Relaxed point defects in Ca4Ta6O19 (I23)

Each is one defect in a periodic cell, named by the atoms that it adds and removes. Nearby atoms may have rearranged, and its site needn't be the most stable one. Unless it was free, the lattice is the bulk crystal's, which may come from another functional.

One O vacancy (Ca16O75Ta24), loosely relaxed in r2SCAN:
115
Lattice="-9.2573 -9.2573 0 -9.2573 0 -9.2573 0 -9.2573 -9.2573" pbc="T T T"
Ca -17.373 -17.148 -17.157
O -13.96 -13.894 -17.228
Ca -10.627 -10.562 -17.214
O -9.487 -11.923 -15.504
O -9.076 -6.593 -15.468
Ca -15.202 -12.625 -15.229
O -9.257 -9.241 -15.19
Ca -12.58 -15.236 -15.147
O -7.237 -10.834 -14.207
O -13.82 -17.227 -14.068
Ta -6.119 -9.214 -14.079
O -11.201 -7.652 -14.097
O -17.265 -13.888 -13.888
O -13.893 -13.887 -13.89
O -10.548 -13.887 -13.889
Ta -9.197 -10.807 -13.939
Ta -9.217 -7.717 -13.853
Ta -12.284 -9.235 -13.81
O -7.235 -7.633 -13.761
O -11.174 -10.831 -13.659
O -13.82 -10.548 -13.714
Ca -15.207 -15.145 -12.551
Ca -12.577 -12.541 -12.632
O -9.141 -9.265 -12.629
Ta -9.263 -13.865 -12.343
O -8.987 -11.902 -12.321
O -9.456 -6.613 -12.277
Ta -9.288 -4.629 -12.341
O -6.129 -9.435 -12.053
O -3.081 -9.034 -11.971
O -12.134 -9.007 -11.835
O -15.483 -9.51 -11.719
O -10.895 -4.416 -11.25
O -7.689 -14.12 -11.212
O -10.854 -13.637 -11.233
O -7.677 -4.834 -11.244
O -13.616 -11.219 -10.881
O -4.445 -11.233 -10.867
Ta -4.641 -9.227 -10.827
O -14.177 -7.339 -10.796
O -4.872 -7.264 -10.837
Ca -7.874 -10.472 -10.657
Ta -13.756 -9.242 -10.734
Ca -10.625 -17.212 -10.568
O -13.961 -13.877 -10.55
Ca -17.373 -10.624 -10.62
Ca -10.516 -7.906 -10.435
O -11.968 -15.465 -9.481
O -6.663 -12.278 -9.485
O -11.977 -6.199 -9.492
O -6.669 -2.997 -9.519
Ta -10.868 -13.886 -9.256
Ta -4.697 -12.357 -9.307
Ta -13.967 -12.309 -9.328
O -12.351 -9.255 -9.26
O -9.145 -9.258 -9.26
O -5.932 -9.257 -9.261
O -3.345 -9.259 -9.261
O -0.048 -9.258 -9.261
O -9.303 -5.899 -9.307
Ta -10.867 -4.632 -9.262
Ta -7.768 -4.627 -9.27
O -9.304 -3.339 -9.287
O -9.303 -15.176 -9.231
Ta -7.769 -13.886 -9.249
O -9.305 -12.617 -9.214
Ta -13.967 -6.205 -9.192
Ta -4.697 -6.156 -9.215
O -6.671 -15.517 -8.998
O -11.976 -12.317 -9.029
O -6.664 -6.238 -9.036
O -11.967 -3.051 -9.041
Ca -10.513 -10.61 -8.081
O -4.714 -4.594 -7.984
Ca -7.872 -8.043 -7.867
Ta -13.755 -9.28 -7.787
O -4.869 -11.251 -7.686
O -14.17 -11.183 -7.716
Ta -4.64 -9.288 -7.693
O -4.448 -7.282 -7.655
O -13.623 -7.301 -7.644
O -10.895 -14.103 -7.269
O -7.677 -13.679 -7.275
O -10.855 -4.883 -7.287
O -7.689 -4.394 -7.307
O -15.483 -9.011 -6.803
O -12.134 -9.51 -6.685
O -3.081 -9.478 -6.549
O -6.129 -9.084 -6.469
Ta -9.287 -13.888 -6.177
O -9.459 -11.904 -6.241
O -8.984 -6.615 -6.201
Ta -9.265 -4.652 -6.177
Ca -5.91 -3.347 -5.984
O -9.142 -9.253 -5.892
Ca -3.307 -5.946 -5.908
O -11.173 -7.685 -4.863
O -7.236 -10.884 -4.76
O -4.598 -1.264 -4.791
Ta -9.218 -10.8 -4.665
Ta -12.284 -9.28 -4.709
Ta -9.197 -7.71 -4.585
O -7.981 -4.63 -4.632
O -4.621 -4.631 -4.63
O -1.313 -4.629 -4.63
O -4.598 -7.995 -4.472
O -11.202 -10.865 -4.422
Ta -6.119 -9.305 -4.443
O -7.236 -7.685 -4.315
Ca -3.305 -3.316 -3.356
O -9.257 -9.275 -3.33
Ca -5.911 -5.915 -3.278
O -9.078 -11.923 -3.051
O -9.483 -6.594 -3.019
O -4.713 -4.665 -1.28

One O vacancy (Ca16O75Ta24, charge +1, atomic moments summing to 0.5 μB), loosely relaxed in r2SCAN:
115
Lattice="-9.2573 -9.2573 0 -9.2573 0 -9.2573 0 -9.2573 -9.2573" pbc="T T T"
O -13.959 -13.879 -17.221
Ca -10.594 -10.584 -17.234
Ca -17.366 -17.15 -17.142
O -9.486 -11.921 -15.499
O -9.079 -6.597 -15.466
Ca -15.203 -12.64 -15.234
O -9.253 -9.243 -15.187
Ca -12.56 -15.217 -15.134
O -7.234 -10.838 -14.2
O -13.824 -17.233 -14.06
O -11.206 -7.656 -14.1
Ta -6.137 -9.217 -14.036
O -17.264 -13.889 -13.888
O -13.89 -13.887 -13.889
O -10.55 -13.886 -13.889
Ta -9.194 -10.806 -13.939
Ta -12.284 -9.251 -13.894
Ta -9.22 -7.717 -13.851
O -7.237 -7.626 -13.756
O -11.177 -10.824 -13.659
O -13.824 -10.542 -13.721
Ca -12.559 -12.558 -12.644
O -9.141 -9.264 -12.624
Ca -15.208 -15.131 -12.546
Ta -9.261 -13.866 -12.343
O -8.996 -11.902 -12.322
O -9.457 -6.611 -12.278
Ta -9.285 -4.622 -12.342
O -6.148 -9.445 -12.036
O -12.122 -9.007 -11.86
O -3.071 -9.022 -11.939
O -15.471 -9.506 -11.748
O -7.687 -14.123 -11.214
O -10.852 -13.647 -11.233
O -7.681 -4.831 -11.241
O -10.89 -4.418 -11.247
O -13.604 -11.226 -10.876
O -4.448 -11.226 -10.874
Ta -13.719 -9.247 -10.856
Ta -4.66 -9.225 -10.806
O -4.881 -7.272 -10.835
Ca -7.915 -10.491 -10.651
O -14.177 -7.36 -10.745
O -13.958 -13.894 -10.557
Ca -17.366 -10.625 -10.636
Ca -10.592 -17.19 -10.547
Ca -10.481 -7.856 -10.468
O -11.97 -15.471 -9.476
O -6.661 -12.282 -9.488
O -11.968 -6.198 -9.491
O -6.658 -2.999 -9.526
Ta -10.862 -13.895 -9.257
Ta -13.953 -12.339 -9.339
Ta -4.697 -12.347 -9.312
O -12.535 -9.258 -9.26
O -9.197 -9.259 -9.26
O -5.952 -9.257 -9.26
O -3.365 -9.259 -9.261
O -0.023 -9.258 -9.261
O -9.3 -5.898 -9.305
Ta -10.862 -4.624 -9.261
Ta -7.765 -4.622 -9.27
O -9.301 -3.332 -9.282
O -9.3 -15.184 -9.238
Ta -7.766 -13.892 -9.248
O -9.301 -12.618 -9.215
Ta -13.954 -6.176 -9.181
Ta -4.698 -6.168 -9.21
O -6.659 -15.515 -8.991
O -11.966 -12.319 -9.031
O -6.662 -6.234 -9.032
O -11.97 -3.046 -9.046
Ca -10.478 -10.662 -8.051
O -4.704 -4.597 -7.985
Ca -7.913 -8.024 -7.873
O -14.171 -11.159 -7.772
O -4.877 -11.243 -7.687
Ta -13.715 -9.27 -7.665
Ta -4.658 -9.29 -7.714
O -13.606 -7.292 -7.645
O -4.45 -7.29 -7.648
O -10.89 -14.102 -7.272
O -7.681 -13.682 -7.278
O -10.854 -4.873 -7.287
O -7.688 -4.391 -7.306
O -15.47 -9.013 -6.773
O -12.12 -9.508 -6.659
O -3.07 -9.49 -6.581
O -6.149 -9.073 -6.485
Ta -9.284 -13.896 -6.177
O -9.46 -11.906 -6.24
O -8.994 -6.615 -6.2
Ta -9.262 -4.651 -6.177
Ca -5.916 -3.35 -5.986
O -9.142 -9.253 -5.896
Ca -3.303 -5.934 -5.906
O -11.176 -7.691 -4.862
O -7.238 -10.891 -4.765
O -4.594 -1.251 -4.803
Ta -9.221 -10.8 -4.668
Ta -12.283 -9.263 -4.624
Ta -9.194 -7.711 -4.584
O -7.981 -4.63 -4.631
O -4.626 -4.629 -4.631
O -1.312 -4.63 -4.631
Ta -6.136 -9.302 -4.487
O -4.594 -8.007 -4.461
O -11.207 -10.861 -4.419
O -7.234 -7.68 -4.321
Ca -3.3 -3.327 -3.357
O -9.253 -9.274 -3.333
Ca -5.917 -5.91 -3.279
O -9.081 -11.921 -3.054
O -9.482 -6.596 -3.023
O -4.704 -4.661 -1.279

One interstitial Na atom (Ca32NaO152Ta48, charge +1), relaxed in r2SCAN:
233
Lattice="9.2573 9.2573 -9.2573 9.2573 9.2573 9.2573 9.2573 -9.2573 -9.2573" pbc="T T T"
Ca 17.209 -1.282 -17.205
O 18.7 2.621 -15.476
O 18.477 -0.032 -15.174
O 16.531 1.587 -14.064
Ta 15.424 -0.008 -13.852
O 13.881 1.294 -13.858
Ta 18.508 1.513 -13.86
O 13.893 4.629 -13.884
O 17.243 4.611 -13.861
O 19.805 4.588 -13.878
O 13.811 -4.558 -13.812
O 13.864 -1.267 -13.838
O 16.522 -1.617 -13.655
Ca 12.602 3.331 -12.562
Ca 15.241 5.899 -12.589
Ca 15.127 -3.265 -12.517
O 18.318 2.629 -12.273
Ta 18.559 4.611 -12.322
O 12.258 -0.162 -11.873
O 15.474 0.197 -11.879
O 20.147 4.375 -11.215
O 16.947 4.819 -11.223
O 14.135 7.301 -10.894
O 14.042 -1.949 -10.82
Ta 13.863 0.028 -10.773
O 13.699 1.998 -10.837
O 23.392 7.258 -10.821
O 13.84 -4.602 -10.523
Ca 17.194 1.312 -10.548
O 13.924 4.638 -10.546
Ca 19.825 7.908 -10.524
O 11.926 6.229 -9.488
O 21.21 6.181 -9.469
O 11.875 -2.998 -9.419
O 15.891 3.041 -9.442
O 18.504 -0.006 -9.266
Ta 10.818 4.624 -9.252
Ta 17 4.656 -9.251
O 18.556 5.901 -9.261
Ta 13.903 6.197 -9.303
Ta 10.774 -4.602 -9.232
O 9.215 -3.344 -9.216
Ta 13.858 -3.065 -9.223
O 9.213 0.04 -9.215
O 12.602 0.045 -9.215
O 15.167 0.013 -9.231
Ta 13.929 3.105 -9.231
O 9.283 3.343 -9.25
O 18.544 3.339 -9.222
Ta 20.098 4.586 -9.232
O 9.259 5.892 -9.238
Ta 23.173 6.151 -9.218
O 18.518 9.245 -9.248
O 21.858 9.222 -9.233
O 24.419 9.237 -9.221
O 11.881 -6.215 -9.064
O 15.886 6.245 -9.066
O 11.944 3.046 -9.046
O 21.222 3.007 -8.998
O 13.862 -4.62 -7.962
Ca 8 -1.479 -7.997
Ca 17.203 -1.308 -7.964
Ca 10.732 1.262 -8.002
Ca 19.791 1.31 -7.952
O 13.907 4.658 -7.986
Ca 10.548 -7.935 -7.95
Ca 17.201 7.964 -7.938
Ca 19.82 10.546 -7.944
Ta 13.929 0.016 -7.67
O 13.696 7.296 -7.692
Ta 23.136 9.231 -7.682
Ta 13.861 9.269 -7.745
O 13.677 -1.958 -7.629
Na 7.573 1.683 -7.574
O 14.109 1.997 -7.626
O 22.929 7.256 -7.62
O 7.63 -4.855 -7.265
O 10.836 -4.442 -7.262
O 7.642 4.258 -7.295
O 16.925 4.454 -7.274
O 10.858 4.84 -7.277
O 20.131 4.851 -7.264
O 15.512 -0.2 -6.571
O 12.323 0.213 -6.567
O 24.728 9.039 -6.571
O 15.477 9.078 -6.637
O 12.273 9.457 -6.63
O 21.535 9.452 -6.577
O 9.493 2.576 -6.302
O 18.717 11.942 -6.253
Ta 9.232 -4.674 -6.155
O 9.047 -2.688 -6.212
O 18.723 2.685 -6.215
Ta 9.243 4.569 -6.199
Ta 18.522 4.663 -6.165
O 8.993 6.545 -6.243
O 18.324 6.636 -6.219
Ca 12.616 5.926 -5.985
Ca 12.563 -3.348 -5.928
O 9.254 -0.026 -5.91
O 18.531 0.034 -5.902
Ca 15.227 3.34 -5.914
Ca 21.778 5.995 -5.872
O 18.506 9.283 -5.908
Ca 24.429 12.546 -5.919
O 7.298 1.615 -4.996
O 11.216 7.623 -4.885
O 11.238 -1.611 -4.844
O 16.552 1.614 -4.804
O 20.467 7.693 -4.783
O 16.522 10.887 -4.85
Ta 6.204 0.013 -4.691
O 7.953 4.581 -4.658
Ta 9.233 7.673 -4.668
O 13.88 7.968 -4.677
Ta 15.413 9.284 -4.675
Ta 18.504 10.845 -4.669
Ta 9.256 -1.562 -4.635
O 13.912 -1.287 -4.599
Ta 12.361 -0.034 -4.596
Ta 15.453 0.02 -4.583
O 13.894 1.272 -4.583
Ta 9.292 1.533 -4.623
Ta 18.539 1.575 -4.621
O 10.5 4.521 -4.645
O 13.884 4.628 -4.636
O 17.22 4.66 -4.623
O 19.782 4.677 -4.605
Ta 18.49 7.742 -4.606
Ta 12.322 9.213 -4.648
Ta 21.584 9.29 -4.599
O 13.861 10.529 -4.644
O 13.884 13.877 -4.626
O 7.28 -1.603 -4.419
O 16.567 -1.579 -4.39
O 11.239 1.578 -4.39
O 16.52 7.678 -4.445
O 11.223 10.823 -4.438
O 20.477 10.886 -4.42
O 9.242 -0.005 -3.362
Ca 15.185 5.952 -3.351
O 9.267 9.217 -3.356
Ca 12.587 12.53 -3.357
Ca 12.587 3.318 -3.32
Ca 21.77 3.386 -3.266
O 18.479 9.3 -3.342
Ta 9.221 4.598 -3.1
Ta 18.482 4.661 -3.068
O 9.473 6.562 -3.073
O 18.303 11.947 -3.063
Ta 18.546 13.92 -3.101
O 9.49 -2.671 -3.03
O 8.978 2.617 -3.035
O 18.321 2.681 -3.021
O 18.676 6.643 -3
O 3.077 -0.209 -2.7
O 6.247 0.261 -2.713
O 12.289 9.019 -2.674
O 15.47 9.461 -2.687
O 12.289 -0.262 -2.628
O 15.497 0.209 -2.613
O 10.821 4.378 -1.991
O 20.08 4.478 -1.952
O 7.623 4.846 -1.995
O 16.887 4.838 -1.962
O 20.122 13.672 -1.977
O 16.932 14.118 -1.98
Ta 4.671 0.029 -1.586
O 13.645 1.944 -1.577
O 4.405 1.998 -1.619
O 14.097 7.27 -1.613
Ta 13.892 9.254 -1.564
O 13.673 11.229 -1.602
Ta 13.887 -0.025 -1.515
Ca 17.251 10.51 -1.476
Ca 1.35 -1.263 -1.314
Ca 7.946 1.303 -1.277
Ca 17.224 1.31 -1.309
O 13.851 4.6 -1.285
Ca 10.525 7.947 -1.347
Ca 19.809 7.964 -1.296
O 13.992 13.863 -1.24
O 11.885 6.226 -0.252
O 6.574 3.045 -0.215
O 15.83 3.001 -0.205
O 15.937 12.206 -0.234
O 0.009 0.007 -0.005
O 3.357 0 -0.043
O 5.92 0.041 -0.033
Ta 4.596 3.095 -0.01
Ta 13.84 3.059 0.021
O 18.492 3.348 0.005
O 9.224 3.354 -0.015
Ta 7.684 4.637 -0.02
Ta 10.774 4.626 -0.018
Ta 16.928 4.583 0.011
O 9.237 5.913 -0.025
Ta 13.854 6.151 -0.034
O 12.621 9.268 -0.007
O 15.169 9.255 -0.027
Ta 13.942 12.308 0.013
Ta 16.98 13.884 -0.032
O 11.872 3.014 0.216
O 6.579 6.239 0.199
O 15.825 6.188 0.211
O 15.895 15.472 0.283
O 13.846 4.618 1.275
O 13.931 13.849 1.306
Ta 13.883 9.219 1.531
O 4.807 1.988 1.587
O 14.068 1.96 1.615
O 13.655 7.272 1.582
O 14.251 11.214 1.613
O 7.644 4.45 1.965
O 10.839 4.865 1.953
O 15.566 9.026 2.573
O 12.293 9.533 2.613
O 9.047 6.642 3.018
Ta 9.239 4.673 3.064
Ca 5.918 3.344 3.288
Ca 12.581 5.927 3.319
Ca 15.083 12.683 3.428
O 11.253 7.692 4.381
O 13.906 8.017 4.514
O 7.984 4.674 4.622
O 10.543 4.66 4.608
Ta 9.28 7.741 4.629
Ta 12.361 9.295 4.594
O 13.92 10.562 4.579
O 11.258 10.896 4.834
Ca 5.937 5.936 5.926
O 9.296 9.281 5.915
O 9.512 6.63 6.23

One interstitial Li atom (Ca16LiO76Ta24, charge +1), loosely relaxed in r2SCAN:
117
Lattice="-9.2573 -9.2573 0 -9.2573 0 -9.2573 0 -9.2573 -9.2573" pbc="T T T"
Ca -17.086 -17.252 -17.27
O -13.895 -13.874 -17.227
Ca -10.521 -10.636 -17.242
O -9.117 -6.681 -15.617
O -9.471 -11.908 -15.493
Ca -12.575 -15.176 -15.195
Ca -15.154 -12.57 -15.236
O -9.301 -9.269 -15.175
O -11.256 -7.589 -14.242
O -7.32 -10.831 -14.072
O -13.873 -10.481 -14.033
O -13.892 -17.223 -13.876
O -17.285 -14.053 -13.911
O -13.892 -13.879 -13.892
O -10.544 -13.871 -13.892
Ta -9.32 -10.798 -13.888
Ta -6.18 -9.273 -13.88
Ta -12.335 -9.206 -13.925
Ta -9.265 -7.7 -13.921
O -11.278 -10.858 -13.689
O -7.312 -7.667 -13.72
Ca -15.209 -15.225 -12.644
Ca -12.561 -12.622 -12.565
O -9.342 -9.23 -12.636
Ta -9.246 -13.878 -12.352
O -9.085 -11.897 -12.278
O -9.531 -6.635 -12.295
Ta -9.271 -4.67 -12.348
O -12.296 -9.006 -11.956
O -15.441 -9.506 -11.949
O -6.244 -9.423 -11.9
O -3.028 -9.041 -11.913
O -7.659 -4.886 -11.254
O -7.683 -14.07 -11.207
O -10.848 -13.701 -11.214
O -10.861 -4.401 -11.248
O -4.817 -7.232 -10.869
O -13.624 -11.233 -10.845
O -4.448 -11.191 -10.834
Ta -13.873 -9.259 -10.817
Ta -4.633 -9.202 -10.798
O -14.103 -7.281 -10.844
Ca -10.511 -17.252 -10.681
Ca -17.194 -10.583 -10.583
Ca -7.944 -10.583 -10.576
Ca -10.558 -7.983 -10.579
O -13.694 -13.889 -10.491
O -11.9 -6.218 -9.487
O -6.557 -3.072 -9.528
O -11.816 -15.595 -9.406
O -6.613 -12.278 -9.435
O -9.256 -18.502 -9.26
Ta -10.811 -13.881 -9.268
Ta -4.633 -12.328 -9.265
O -15.162 -9.261 -9.269
O -12.589 -9.254 -9.269
O -9.233 -9.273 -9.282
O -3.343 -9.218 -9.271
Ta -13.863 -6.163 -9.258
O -9.237 -5.912 -9.27
Ta -10.784 -4.629 -9.278
Ta -7.688 -4.643 -9.274
O -9.235 -3.34 -9.288
O -9.246 -15.162 -9.215
Ta -7.707 -13.894 -9.213
O -9.276 -12.623 -9.19
Ta -13.846 -12.331 -9.232
O -5.883 -9.162 -9.237
Ta -4.569 -6.172 -9.234
O -6.591 -15.482 -9.054
O -11.909 -3.042 -9.062
O -11.872 -12.27 -8.973
O -6.543 -6.21 -9.026
Ca -7.922 -7.945 -8.008
O -4.608 -4.627 -7.957
Ca -10.525 -10.549 -7.941
O -14.104 -11.231 -7.651
O -4.813 -11.194 -7.671
Ta -13.86 -9.257 -7.719
Ta -4.594 -9.238 -7.698
O -13.664 -7.28 -7.665
O -4.261 -7.246 -7.608
Li -1.758 -7.236 -7.497
O -10.921 -14.25 -7.266
O -10.846 -4.839 -7.3
O -7.669 -4.398 -7.3
O -7.656 -13.688 -7.248
O -2.923 -9.411 -6.672
O -12.285 -9.477 -6.599
O -15.456 -9.06 -6.602
O -6.219 -8.969 -6.639
Ta -9.299 -13.922 -6.188
O -9.502 -11.957 -6.223
O -9.027 -6.598 -6.238
Ta -9.26 -4.625 -6.185
O -9.261 -9.267 -5.929
Ca -6.004 -3.277 -5.901
Ca -3.468 -5.806 -5.794
O -7.278 -10.84 -4.897
O -11.225 -7.657 -4.848
Ta -6.177 -9.244 -4.67
O -4.621 -7.941 -4.656
Ta -9.244 -7.718 -4.664
Ta -9.264 -10.815 -4.64
Ta -12.348 -9.237 -4.628
O -7.974 -4.601 -4.631
O -1.305 -4.647 -4.641
O -4.639 -1.279 -4.609
O -4.727 -4.535 -4.534
O -11.23 -10.84 -4.406
O -7.277 -7.651 -4.412
O -9.245 -9.268 -3.355
Ca -5.979 -5.909 -3.257
Ca -3.363 -3.249 -3.282
O -8.992 -11.951 -3.083
O -9.452 -6.596 -3.067
O -4.634 -4.61 -1.282

One interstitial Fe atom (Ca16FeO76Ta24, atomic moments summing to 3.8 μB), loosely relaxed in r2SCAN:
117
Lattice="-9.2573 -9.2573 0 -9.2573 0 -9.2573 0 -9.2573 -9.2573" pbc="T T T"
Ca -17.134 -17.268 -17.256
Ca -10.52 -10.642 -17.282
O -13.894 -13.89 -17.232
O -9.25 -6.702 -15.695
O -9.483 -11.902 -15.509
Ca -12.589 -15.185 -15.196
Ca -15.128 -12.55 -15.231
O -9.312 -9.267 -15.193
O -11.297 -7.589 -14.29
O -13.884 -10.449 -14.188
O -7.337 -10.831 -14.051
O -13.9 -17.216 -13.871
O -17.313 -14.177 -13.914
O -13.899 -13.887 -13.867
O -10.542 -13.87 -13.887
Ta -9.337 -10.801 -13.903
Ta -6.179 -9.284 -13.884
Ta -12.356 -9.217 -13.927
Ta -9.277 -7.688 -13.937
O -7.341 -7.672 -13.766
O -11.309 -10.871 -13.706
Ca -15.235 -15.278 -12.673
O -9.384 -9.22 -12.668
Ca -12.508 -12.673 -12.543
Ta -9.212 -13.878 -12.354
O -9.114 -11.892 -12.277
O -9.598 -6.662 -12.299
Ta -9.295 -4.696 -12.347
O -15.426 -9.547 -11.972
O -12.305 -9.032 -11.974
O -6.243 -9.372 -11.896
O -3.016 -9.03 -11.904
O -7.675 -4.944 -11.259
O -10.872 -4.409 -11.251
O -7.651 -14.067 -11.215
O -10.836 -13.747 -11.212
O -13.611 -11.269 -10.856
O -4.457 -11.184 -10.84
Ta -13.879 -9.285 -10.811
Ta -4.614 -9.18 -10.799
O -14.109 -7.31 -10.836
O -4.786 -7.206 -10.818
Ca -10.48 -17.233 -10.648
Ca -17.16 -10.62 -10.602
Ca -7.922 -10.58 -10.574
Ca -10.59 -8.012 -10.58
O -13.476 -13.929 -10.382
O -6.504 -3.14 -9.566
O -11.911 -6.229 -9.499
O -6.619 -12.273 -9.436
O -9.248 -15.144 -9.253
Ta -10.822 -13.88 -9.274
Ta -4.631 -12.354 -9.297
O -18.468 -9.294 -9.309
O -15.164 -9.314 -9.277
O -12.588 -9.264 -9.274
O -9.234 -9.279 -9.289
O -3.371 -9.217 -9.25
O -9.24 -5.941 -9.259
Ta -10.788 -4.657 -9.277
Ta -7.694 -4.648 -9.277
O -9.223 -3.357 -9.315
O -11.751 -15.691 -9.192
Ta -7.705 -13.898 -9.218
O -9.277 -12.629 -9.193
Ta -13.797 -12.331 -9.209
O -5.902 -9.182 -9.235
Ta -13.881 -6.185 -9.244
Ta -4.559 -6.193 -9.145
O -11.911 -3.059 -9.076
O -6.607 -15.505 -9.044
O -11.839 -12.216 -8.97
O -6.519 -6.208 -8.994
Ca -7.967 -7.918 -8.006
Ca -10.492 -10.567 -7.917
O -4.59 -4.629 -7.897
O -4.824 -11.227 -7.674
Ta -13.862 -9.273 -7.721
Ta -4.667 -9.297 -7.691
O -13.66 -7.295 -7.661
O -14.106 -11.253 -7.629
O -4.255 -7.278 -7.528
Fe -2 -7.547 -7.36
O -10.91 -14.081 -7.268
O -10.86 -4.85 -7.299
O -7.682 -4.396 -7.306
O -7.647 -13.71 -7.244
O -2.892 -9.367 -6.723
O -6.277 -8.941 -6.652
O -12.289 -9.49 -6.596
O -15.458 -9.074 -6.604
Ta -9.296 -13.919 -6.203
O -9.453 -11.951 -6.204
O -9.03 -6.596 -6.234
Ta -9.279 -4.623 -6.187
O -9.257 -9.264 -5.93
Ca -6.03 -3.291 -5.898
Ca -3.406 -5.686 -5.802
O -7.26 -10.842 -4.898
O -11.231 -7.651 -4.855
Ta -6.197 -9.204 -4.674
Ta -9.256 -7.714 -4.66
Ta -9.239 -10.81 -4.629
Ta -12.345 -9.236 -4.63
O -4.643 -7.942 -4.616
O -7.97 -4.589 -4.638
O -1.32 -4.64 -4.646
O -4.64 -1.276 -4.595
O -4.727 -4.497 -4.516
O -11.217 -10.827 -4.399
O -7.278 -7.62 -4.405
O -9.213 -9.267 -3.351
Ca -5.937 -5.911 -3.251
Ca -3.353 -3.217 -3.28
O -8.967 -11.984 -3.1
O -9.448 -6.595 -3.064
O -4.659 -4.629 -1.291

One interstitial Fe atom (Ca16FeO76Ta24, charge +1, atomic moments summing to 3.1 μB), loosely relaxed in r2SCAN:
117
Lattice="-9.2573 -9.2573 0 -9.2573 0 -9.2573 0 -9.2573 -9.2573" pbc="T T T"
Ca -10.595 -10.664 -17.423
Ca -17.113 -17.424 -17.165
O -13.977 -13.9 -17.214
O -9.396 -6.765 -15.808
O -9.5 -11.819 -15.54
Ca -15.12 -12.616 -15.369
Ca -12.574 -15.191 -15.191
O -9.142 -9.153 -15.153
O -13.808 -10.179 -14.652
O -11.217 -7.507 -14.114
O -17.614 -14.664 -13.974
O -7.309 -10.854 -14.02
O -13.902 -13.87 -13.879
O -10.56 -13.813 -13.916
Ta -9.324 -10.683 -13.92
Ta -12.267 -9.064 -13.905
Ta -9.14 -7.52 -13.911
O -13.859 -17.212 -13.802
Ta -6.122 -9.366 -13.8
O -11.311 -10.783 -13.744
O -7.243 -7.721 -13.688
Ca -15.146 -15.361 -12.653
O -9.35 -9.149 -12.674
Ca -12.424 -12.647 -12.619
Ta -9.156 -13.816 -12.399
O -9.118 -11.836 -12.316
Ta -9.379 -4.742 -12.339
O -9.652 -6.674 -12.185
O -15.298 -9.62 -12.057
O -12.313 -9.067 -11.944
O -6.197 -9.382 -11.818
O -2.97 -9.001 -11.812
O -10.796 -13.679 -11.28
O -7.693 -4.938 -11.338
O -10.952 -4.418 -11.295
O -7.677 -14.03 -11.192
O -13.579 -11.331 -10.819
O -4.492 -11.182 -10.837
Ta -13.861 -9.344 -10.772
O -14.156 -7.377 -10.761
O -4.761 -7.181 -10.785
Ca -10.348 -17.172 -10.657
Ca -17.131 -10.646 -10.654
Ta -4.587 -9.166 -10.671
Ca -7.947 -10.585 -10.618
Ca -10.607 -8.036 -10.552
O -13.143 -13.949 -10.184
O -6.471 -3.208 -9.623
O -11.997 -6.22 -9.486
O -9.376 -15.158 -9.353
Ta -11.014 -13.903 -9.391
Ta -4.721 -12.387 -9.367
O -6.697 -12.304 -9.386
O -9.267 -3.367 -9.42
O -18.426 -9.343 -9.336
O -9.215 -9.299 -9.306
O -9.291 -5.952 -9.321
Ta -10.856 -4.693 -9.311
Ta -7.745 -4.654 -9.347
O -11.778 -15.794 -9.225
Ta -7.852 -13.917 -9.183
O -15.145 -9.412 -9.247
O -12.559 -9.309 -9.224
Ta -13.997 -6.211 -9.189
O -9.388 -12.678 -9.147
Ta -13.799 -12.328 -9.132
O -3.334 -9.348 -9.144
O -5.804 -9.091 -9.121
O -6.564 -6.205 -9.06
Ta -4.607 -6.228 -9.062
O -11.987 -3.124 -9.12
O -6.704 -15.533 -9.007
O -11.857 -12.198 -8.84
Ca -7.949 -7.921 -8.047
Ca -10.479 -10.553 -7.92
O -4.724 -4.648 -7.852
O -4.824 -11.248 -7.732
Ta -13.818 -9.303 -7.66
O -14.103 -11.284 -7.555
O -13.688 -7.318 -7.636
Ta -4.579 -9.362 -7.503
Fe -1.887 -7.388 -7.489
O -4.27 -7.268 -7.498
O -7.75 -4.368 -7.386
O -11.048 -14.227 -7.302
O -10.877 -4.826 -7.33
O -7.763 -13.767 -7.195
O -2.686 -9.148 -6.727
O -6.291 -8.816 -6.668
O -12.288 -9.482 -6.523
O -15.387 -9.111 -6.527
Ta -9.484 -13.933 -6.249
O -9.486 -11.969 -6.21
O -9.03 -6.53 -6.234
Ta -9.322 -4.53 -6.218
O -9.203 -9.234 -5.969
Ca -6.082 -3.383 -5.916
Ca -3.487 -5.779 -5.7
O -7.182 -10.814 -4.963
O -11.188 -7.638 -4.831
Ta -9.172 -10.784 -4.671
Ta -6.175 -9.132 -4.73
Ta -9.208 -7.672 -4.705
O -1.43 -4.57 -4.66
O -7.969 -4.509 -4.695
O -4.598 -7.847 -4.55
Ta -12.3 -9.189 -4.522
O -4.76 -4.502 -4.489
O -4.562 -1.287 -4.494
O -11.134 -10.763 -4.361
O -7.227 -7.562 -4.421
O -9.093 -9.263 -3.382
Ca -3.346 -3.166 -3.368
O -8.889 -12.068 -3.241
Ca -5.897 -5.912 -3.166
O -9.399 -6.543 -3.128
O -4.764 -4.686 -1.29
